Relaxed crystal structures

Cs2SO4 (Pnma), relaxed in r2SCAN0:
{"group": "Pnma", "cell": {"a": 8.239, "b": 6.236, "c": 10.926}, "sites": [["Cs", "4c", 0.0117, 0.25, 0.199], ["Cs", "4c", 0.3257, 0.25, 0.9088], ["S", "4c", 0.2593, 0.25, 0.5828], ["O", "4c", 0.2034, 0.25, 0.4545], ["O", "4c", 0.4373, 0.25, 0.5878], ["O", "8d", 0.196, 0.0573, 0.6444]]}

CsLiSO4 (P21/c), relaxed in r2SCAN0:
{"group": "P2_1/n", "cell": {"a": 5.41, "b": 8.863, "c": 9.343, "beta": 90.25}, "sites": [["Cs", "4e", 0.2435, 0.5016, 0.7812], ["Li", "4e", 0.2537, 0.3224, 0.4148], ["S", "4e", 0.2543, 0.2011, 0.0812], ["O", "4e", 0.2501, 0.0365, 0.0869], ["O", "4e", 0.3151, 0.2613, 0.223], ["O", "4e", 0.4418, 0.252, 0.9786], ["O", "4e", 0.0113, 0.2577, 0.0355]]}

CsAlSiO4 (Pna21), relaxed in r2SCAN0:
{"group": "Pna2_1", "cell": {"a": 8.896, "b": 9.401, "c": 5.411}, "sites": [["Cs", "4a", 0.4995, 0.7987, 0.25], ["Al", "4a", 0.3168, 0.4156, 0.2589], ["Si", "4a", 0.1898, 0.0846, 0.2591], ["O", "4a", 0.0099, 0.0888, 0.2594], ["O", "4a", 0.2527, 0.2436, 0.2932], ["O", "4a", 0.2509, 0.9875, 0.4847], ["O", "4a", 0.2511, 0.0183, 1.0024]]}

CsLiSO4 (Pna21), relaxed in r2SCAN0:
{"group": "Pna2_1", "cell": {"a": 8.88, "b": 9.326, "c": 5.411}, "sites": [["Cs", "4a", 0.502, 0.7812, 0.2435], ["Li", "4a", 0.3215, 0.4166, 0.2501], ["S", "4a", 0.1994, 0.0831, 0.2515], ["O", "4a", 0.035, 0.0863, 0.2497], ["O", "4a", 0.2572, 0.2257, 0.3131], ["O", "4a", 0.2528, 0.98, 0.4374], ["O", "4a", 0.2554, 0.0396, 0.0073]]}

CsLiMoO4 (F-43m), relaxed in r2SCAN0:
{"group": "F-43m", "cell": {"a": 8.512}, "sites": [["Cs", "4b", 0.5, 0.5, 0.5], ["Li", "4a", 0, 0, 0], ["Mo", "4c", 0.25, 0.25, 0.25], ["O", "16e", 0.1315, 0.1315, 0.1315]]}

CsLiMoO4 (F-43m), relaxed in r2SCAN0:
{"group": "F-43m", "cell": {"a": 8.374}, "sites": [["Cs", "4d", 0.75, 0.75, 0.75], ["Li", "4a", 0, 0, 0], ["Mo", "4c", 0.25, 0.25, 0.25], ["O", "16e", 0.1296, 0.1296, 0.1296]]}

CsLiSO4 (F-43m), relaxed in r2SCAN0:
{"group": "F-43m", "cell": {"a": 7.76}, "sites": [["Cs", "4a", 0, 0, 0], ["Li", "4c", 0.25, 0.25, 0.25], ["S", "4b", 0.5, 0.5, 0.5], ["O", "16e", 0.3911, 0.3911, 0.3911]]}

CsLiSO4 (P63), relaxed in r2SCAN0:
{"group": "P6_3", "cell": {"a": 5.424, "c": 8.848}, "sites": [["Cs", "2a", 0, 0, 0.99], ["Li", "2b", "1/3", "2/3", 0.67], ["S", "2b", "1/3", "2/3", 0.2831], ["O", "2b", "1/3", "2/3", 0.4489], ["O", "6c", 0.5467, 0.5972, 0.2287]]}

CsSiBO4 (Pna21), relaxed in r2SCAN0:
{"group": "Pna2_1", "cell": {"a": 8.828, "b": 8.461, "c": 4.967}, "sites": [["Cs", "4a", 0.508, 0.8203, 0.25], ["B", "4a", 0.3282, 0.4031, 0.252], ["Si", "4a", 0.1702, 0.0838, 0.2522], ["O", "4a", 0.992, 0.1161, 0.2587], ["O", "4a", 0.2587, 0.2475, 0.2958], ["O", "4a", 0.221, 0.9648, 0.4907], ["O", "4a", 0.2221, 0.0099, 0.967]]}

CsSiBO4 (Pnma), relaxed in r2SCAN0:
{"group": "Pnma", "cell": {"a": 8.679, "b": 5.005, "c": 8.576}, "sites": [["Cs", "4c", 0.5102, 0.25, 0.8132], ["B", "4c", 0.3254, 0.25, 0.4039], ["Si", "4c", 0.174, 0.25, 0.0812], ["O", "4c", 0.9923, 0.25, 0.1076], ["O", "4c", 0.2616, 0.25, 0.2454], ["O", "8d", 0.2293, 0.5113, 0.9858]]}

CsLiWO4 (I-4), relaxed in r2SCAN0:
{"group": "I-4", "cell": {"a": 5.897, "c": 8.194}, "sites": [["W", "2a", 0, 0, 0], ["Cs", "2b", 0, 0, 0.5], ["Li", "2c", 0, 0.5, 0.25], ["O", "8g", 0.0652, 0.2354, 0.1241]]}

CsLiSO4 (P31c), relaxed in r2SCAN0:
{"group": "P31c", "cell": {"a": 5.424, "c": 8.846}, "sites": [["Cs", "2a", 0, 0, 0.99], ["Li", "2b", "1/3", "2/3", 0.6701], ["S", "2b", "1/3", "2/3", 0.2832], ["O", "2b", "1/3", "2/3", 0.449], ["O", "6c", 0.547, 0.5976, 0.2288]]}

CsBeAsO4 (Pna21), relaxed in r2SCAN0:
{"group": "Pna2_1", "cell": {"a": 9.321, "b": 8.825, "c": 5.151}, "sites": [["Cs", "4a", 0.5066, 0.8157, 0.25], ["Be", "4a", 0.3284, 0.4052, 0.2517], ["As", "4a", 0.175, 0.0851, 0.2533], ["O", "4a", 0.0003, 0.1191, 0.2669], ["O", "4a", 0.2585, 0.2437, 0.3391], ["O", "4a", 0.224, 0.9484, 0.4602], ["O", "4a", 0.2254, 0.0358, 0.9541]]}
